Relaxed structures from a DFT study of these cases:
- 1,3-diisopropylimidazol-2-ylidene adsorbed on bare W(110)
- the reaction IiPr → C9H15N2* + H* (by C-H scission; IiPr = 1,3-diisopropylimidazol-2-ylidene) on bare W(110)

They can include metastable forms and reference structures, such as a clean host or a free molecule. Learned potentials proposed many of the starting structures, and made any amorphous part.

A slab (C9H16N2W64), relaxed in r2SCAN+rVV10 with the first 32 atoms held:
91
Lattice="10.9511 0 0 -3.6504 10.3248 0 0 0 30" pbc="T T F"
W 0.913 1.291 6
W 3.65 1.291 6
W 6.388 1.291 6
W 9.126 1.291 6
W 0 3.872 6
W 2.738 3.872 6
W 5.476 3.872 6
W 8.213 3.872 6
W -0.913 6.453 6
W 1.825 6.453 6
W 4.563 6.453 6
W 7.301 6.453 6
W -1.825 9.034 6
W 0.913 9.034 6
W 3.65 9.034 6
W 6.388 9.034 6
W 0 0 8.235
W 2.738 0 8.235
W 5.476 0 8.235
W 8.213 0 8.235
W -0.913 2.581 8.235
W 1.825 2.581 8.235
W 4.563 2.581 8.235
W 7.301 2.581 8.235
W -1.825 5.162 8.235
W 0.913 5.162 8.235
W 3.65 5.162 8.235
W 6.388 5.162 8.235
W -2.738 7.744 8.235
W 0 7.744 8.235
W 2.738 7.744 8.235
W 5.476 7.744 8.235
W 0.9 1.3 10.487
W 3.643 1.295 10.462
W 6.388 1.283 10.479
W 9.122 1.291 10.486
W 0.004 3.881 10.463
W 2.742 3.873 10.479
W 5.489 3.863 10.485
W 8.22 3.871 10.483
W 4.564 6.448 10.479
W -0.919 6.457 10.479
W 1.824 6.455 10.486
W 7.296 6.457 10.465
W -1.832 9.038 10.474
W 0.907 9.038 10.477
W 3.643 9.028 10.46
W 6.378 9.044 10.487
W 2.734 0.001 12.635
W 1.835 2.583 12.634
W 4.558 2.579 12.634
W -1.828 5.202 12.612
W 0.914 5.179 12.625
W 3.646 5.169 12.649
W 6.391 5.177 12.642
W -0.006 7.746 12.649
W 2.735 7.738 12.624
W 5.477 7.729 12.623
W 8.201 7.746 12.648
W 1.789 10.321 12.606
W 8.187 0.001 12.701
W 10.029 2.605 12.707
W -3.594 10.293 12.721
W 7.28 2.591 12.76
C 9.901 0.782 14.343
N 8.605 0.234 14.77
C 7.694 1.367 14.789
N 9.899 2.194 14.78
C 8.496 2.59 14.763
H 1.761 2.825 14.894
H 5.351 8.596 15.221
H 2.836 9.003 15.23
H 6.803 1.271 15.392
H 8.248 3.452 15.367
H -0.252 3.885 15.593
H 1.318 1.276 15.685
C 1.235 2.361 15.751
C -0.2 2.819 15.85
C 4.896 9.435 15.768
C 3.466 9.086 16.122
H 1.788 2.712 16.625
H 3.452 8.119 16.626
H 6.755 9.957 16.735
H 3.027 9.825 16.797
C 5.73 9.702 17.003
C -0.736 2.624 17.264
H 9.128 2.697 17.311
H 8.947 0.176 17.607
H 5.752 8.796 17.611
H -0.43 1.668 17.683
H -0.323 3.411 17.896

A slab (C9H16N2W64), relaxed in r2SCAN+rVV10 with the first 32 atoms held:
91
Lattice="10.9511 0 0 -3.6504 10.3248 0 0 0 30" pbc="T T F"
W 0.913 1.291 6
W 3.65 1.291 6
W 6.388 1.291 6
W 9.126 1.291 6
W 0 3.872 6
W 2.738 3.872 6
W 5.476 3.872 6
W 8.213 3.872 6
W -0.913 6.453 6
W 1.825 6.453 6
W 4.563 6.453 6
W 7.301 6.453 6
W -1.825 9.034 6
W 0.913 9.034 6
W 3.65 9.034 6
W 6.388 9.034 6
W 0 0 8.235
W 2.738 0 8.235
W 5.476 0 8.235
W 8.213 0 8.235
W -0.913 2.581 8.235
W 1.825 2.581 8.235
W 4.563 2.581 8.235
W 7.301 2.581 8.235
W -1.825 5.162 8.235
W 0.913 5.162 8.235
W 3.65 5.162 8.235
W 6.388 5.162 8.235
W -2.738 7.744 8.235
W 0 7.744 8.235
W 2.738 7.744 8.235
W 5.476 7.744 8.235
W 0.914 1.291 10.487
W 3.656 1.285 10.478
W 6.393 1.287 10.464
W 9.125 1.295 10.478
W -0.006 3.871 10.478
W 2.735 3.863 10.46
W 5.469 3.868 10.481
W 8.199 3.882 10.489
W -0.907 6.45 10.465
W 1.837 6.447 10.484
W 4.567 6.453 10.486
W 7.297 6.456 10.486
W -1.819 9.03 10.478
W 0.92 9.03 10.475
W 3.661 9.026 10.485
W 6.397 9.042 10.458
W 0.004 0.006 12.625
W 5.488 0.003 12.647
W 8.216 0.012 12.619
W 4.572 2.544 12.611
W 1.821 2.571 12.621
W 7.302 2.574 12.645
W -1.814 5.169 12.647
W 0.895 5.156 12.621
W -2.705 7.745 12.608
W 0.008 7.733 12.647
W -0.907 10.32 12.643
W -0.909 2.577 12.653
W 3.665 5.144 12.69
W 5.499 7.745 12.695
W 2.682 7.789 12.727
W 6.405 5.148 12.778
C 3.793 6.967 14.329
C 5.03 5.072 14.817
N 3.673 5.572 14.775
C 5.939 6.204 14.825
N 5.13 7.418 14.772
H 1.692 4.976 14.955
H 7.304 8.911 15.099
H 3.166 2.997 15.363
H 5.221 4.17 15.377
H 4.792 9.348 15.393
H 6.811 6.234 15.463
C 2.548 5.06 15.649
C 5.298 8.476 15.828
C 6.764 8.8 16.046
C 2.857 3.673 16.167
H 1.907 6.996 16.349
H 1.95 3.259 16.608
H 7.264 8.035 16.646
H 6.842 9.748 16.579
C 2.123 6.005 16.749
H 3.631 3.696 16.939
H 3.551 8.099 17.045
C 4.631 8.113 17.14
H 1.202 5.609 17.181
H 2.868 6.074 17.542
H 4.978 7.141 17.5
H 4.897 8.859 17.891

A slab (C9H16N2W64), relaxed in r2SCAN+rVV10 with the first 32 atoms held:
91
Lattice="10.9511 0 0 -3.6504 10.3248 0 0 0 30" pbc="T T F"
W 0.913 1.291 6
W 3.65 1.291 6
W 6.388 1.291 6
W 9.126 1.291 6
W 0 3.872 6
W 2.738 3.872 6
W 5.476 3.872 6
W 8.213 3.872 6
W -0.913 6.453 6
W 1.825 6.453 6
W 4.563 6.453 6
W 7.301 6.453 6
W -1.825 9.034 6
W 0.913 9.034 6
W 3.65 9.034 6
W 6.388 9.034 6
W 0 0 8.235
W 2.738 0 8.235
W 5.476 0 8.235
W 8.213 0 8.235
W -0.913 2.581 8.235
W 1.825 2.581 8.235
W 4.563 2.581 8.235
W 7.301 2.581 8.235
W -1.825 5.162 8.235
W 0.913 5.162 8.235
W 3.65 5.162 8.235
W 6.388 5.162 8.235
W -2.738 7.744 8.235
W 0 7.744 8.235
W 2.738 7.744 8.235
W 5.476 7.744 8.235
W 0.909 1.295 10.462
W 3.649 1.296 10.482
W 6.383 1.291 10.484
W 9.126 1.284 10.462
W -0.004 3.883 10.475
W 2.731 3.881 10.484
W 5.455 3.87 10.47
W 8.186 3.86 10.459
W 4.568 6.445 10.499
W 7.311 6.439 10.507
W -0.914 6.474 10.474
W 1.82 6.457 10.49
W -1.814 9.047 10.452
W 0.927 9.039 10.472
W 3.649 9.032 10.479
W 6.399 9.022 10.477
W 0.007 0.006 12.623
W 2.734 0.04 12.606
W 10.05 2.529 12.614
W 1.814 2.603 12.639
W 4.567 2.609 12.649
W 7.279 2.563 12.608
W 5.433 7.774 12.64
W 1.812 10.317 12.643
W 4.551 10.32 12.639
W 9.132 5.052 12.667
W 0.893 5.158 12.679
W 3.638 5.174 12.658
W 2.706 7.744 12.652
W -2.742 7.81 12.724
W -0.03 7.766 12.69
W 6.398 5.195 12.771
C 7.822 5.895 14.313
C -0.791 5.912 14.604
C -1.267 7.346 14.639
N 8.965 5.08 14.75
N 8.194 7.283 14.748
H -0.679 2.651 14.986
H 0.045 5.624 15.241
H 5.576 8.111 15.219
H 7.254 9.896 15.306
H 7.926 3.454 15.42
H -0.847 8.004 15.398
C 8.777 4.038 15.795
C -0.968 3.138 15.93
H -2.064 9.636 15.94
H 5.865 6.523 15.956
C 6.097 7.583 16.034
C 7.583 7.87 15.983
C -3.112 9.365 16.068
H -0.088 3.669 16.298
H 9.748 2.333 16.628
H 8.085 7.374 16.823
H 7.487 5.246 17.046
H 5.688 7.975 16.967
H 7.51 9.724 17.046
C 8.409 4.671 17.128
H -1.74 5.324 17.484
H 8.256 3.89 17.873

A slab (C9H16N2W64), relaxed in r2SCAN+rVV10 with the first 32 atoms held:
91
Lattice="10.9511 0 0 -3.6504 10.3248 0 0 0 30" pbc="T T F"
W 0.913 1.291 6
W 3.65 1.291 6
W 6.388 1.291 6
W 9.126 1.291 6
W 0 3.872 6
W 2.738 3.872 6
W 5.476 3.872 6
W 8.213 3.872 6
W -0.913 6.453 6
W 1.825 6.453 6
W 4.563 6.453 6
W 7.301 6.453 6
W -1.825 9.034 6
W 0.913 9.034 6
W 3.65 9.034 6
W 6.388 9.034 6
W 0 0 8.235
W 2.738 0 8.235
W 5.476 0 8.235
W 8.213 0 8.235
W -0.913 2.581 8.235
W 1.825 2.581 8.235
W 4.563 2.581 8.235
W 7.301 2.581 8.235
W -1.825 5.162 8.235
W 0.913 5.162 8.235
W 3.65 5.162 8.235
W 6.388 5.162 8.235
W -2.738 7.744 8.235
W 0 7.744 8.235
W 2.738 7.744 8.235
W 5.476 7.744 8.235
W 0.932 1.297 10.471
W 3.659 1.307 10.452
W 6.399 1.287 10.464
W 9.137 1.29 10.474
W 0.007 3.868 10.493
W 2.737 3.884 10.477
W 5.482 3.87 10.482
W 8.224 3.868 10.484
W 4.564 6.446 10.481
W 7.309 6.434 10.472
W -0.923 6.455 10.501
W 1.824 6.45 10.48
W -1.841 9.037 10.503
W 0.898 9.041 10.472
W 3.644 9.032 10.463
W 6.385 9.008 10.461
W 5.477 0.001 12.614
W 4.604 2.588 12.606
W 7.331 2.588 12.634
W 3.646 5.141 12.644
W 0.037 7.711 12.635
W 2.727 7.724 12.634
W 5.466 7.704 12.598
W 4.515 10.315 12.641
W 7.212 10.296 12.644
W 2.801 0.008 12.709
W 1.851 2.545 12.71
W -0.895 2.583 12.672
W 0.927 5.136 12.663
W -1.805 5.163 12.665
W 6.417 5.175 12.651
W -2.713 7.777 12.79
C -2.533 9.38 14.323
C 0.465 1.319 14.586
C 1.972 1.256 14.678
H 4.557 9.547 14.691
N -1.319 10.135 14.743
N 7.302 10.259 14.735
H 4.918 0.423 15.163
H -0.063 2.022 15.231
H 8.454 0.948 15.252
H -0.068 8.613 15.273
H 2.484 1.849 15.43
C 4.934 10.217 15.501
C -0.424 9.524 15.779
C 6.371 9.89 15.843
H 6.497 8.806 15.925
C 4.418 0.08 16.079
H 4.278 9.989 16.344
H 4.135 0.965 16.655
H 1.49 9.836 16.666
H -2.052 8.552 16.829
C -1.136 9.099 17.05
C 10.389 0.26 17.152
H 9.998 1.279 17.17
H 0.511 0.303 17.309
H -0.473 8.432 17.605
H -1.355 9.95 17.697
H 6.292 10.045 17.988

A slab (C9H16N2W64), relaxed in r2SCAN+rVV10 with the first 32 atoms held:
91
Lattice="10.9511 0 0 -3.6504 10.3248 0 0 0 30" pbc="T T F"
W 0.913 1.291 6
W 3.65 1.291 6
W 6.388 1.291 6
W 9.126 1.291 6
W 0 3.872 6
W 2.738 3.872 6
W 5.476 3.872 6
W 8.213 3.872 6
W -0.913 6.453 6
W 1.825 6.453 6
W 4.563 6.453 6
W 7.301 6.453 6
W -1.825 9.034 6
W 0.913 9.034 6
W 3.65 9.034 6
W 6.388 9.034 6
W 0 0 8.235
W 2.738 0 8.235
W 5.476 0 8.235
W 8.213 0 8.235
W -0.913 2.581 8.235
W 1.825 2.581 8.235
W 4.563 2.581 8.235
W 7.301 2.581 8.235
W -1.825 5.162 8.235
W 0.913 5.162 8.235
W 3.65 5.162 8.235
W 6.388 5.162 8.235
W -2.738 7.744 8.235
W 0 7.744 8.235
W 2.738 7.744 8.235
W 5.476 7.744 8.235
W 9.148 1.322 10.436
W 1.812 6.435 10.446
W 0.921 1.288 10.478
W 3.665 1.278 10.481
W 6.398 1.288 10.488
W 0 3.871 10.479
W 2.746 3.864 10.481
W 5.468 3.874 10.48
W 8.209 3.879 10.478
W -0.922 6.458 10.481
W 4.564 6.458 10.493
W 7.285 6.462 10.481
W -1.821 9.028 10.48
W 0.918 9.036 10.493
W 3.66 9.047 10.475
W 6.382 9.042 10.488
W 0.001 0.001 12.632
W 1.832 2.568 12.647
W 4.571 2.569 12.644
W 7.302 2.583 12.631
W 10.035 2.577 12.624
W 0.88 5.116 12.603
W 6.37 5.165 12.647
W 9.111 5.165 12.647
W 2.662 7.636 12.598
W 8.199 7.747 12.644
W -0.903 10.308 12.647
W 8.232 0.026 12.672
W 3.634 5.149 12.683
W -0.006 7.724 12.684
W 5.427 0.015 12.76
W 5.506 7.702 12.76
C 3.806 9.251 14.217
C 3.217 7.117 14.671
C 1.99 7.986 14.672
N 4.405 7.991 14.756
N 2.419 9.398 14.754
H 1.109 7.707 15.249
H 3.247 6.194 15.251
H 6.063 1.803 15.548
H 6.928 8.984 15.546
H 6.556 6.515 15.636
H 3.928 0.53 15.657
H 7.611 1.028 15.879
H 5.648 10.117 15.978
C 5.082 8.017 16.108
C 2.227 10.05 16.106
C 6.567 1.073 16.188
C 6.083 9.149 16.222
H 5.066 5.836 16.304
C 5.756 6.678 16.365
H 0.209 9.243 16.385
C 0.742 10.195 16.397
H 4.28 8.16 16.842
H 2.672 9.364 16.836
H 6.522 1.432 17.219
H 6.464 9.183 17.244
H 4.261 0.317 17.384
H 6.198 6.682 17.363
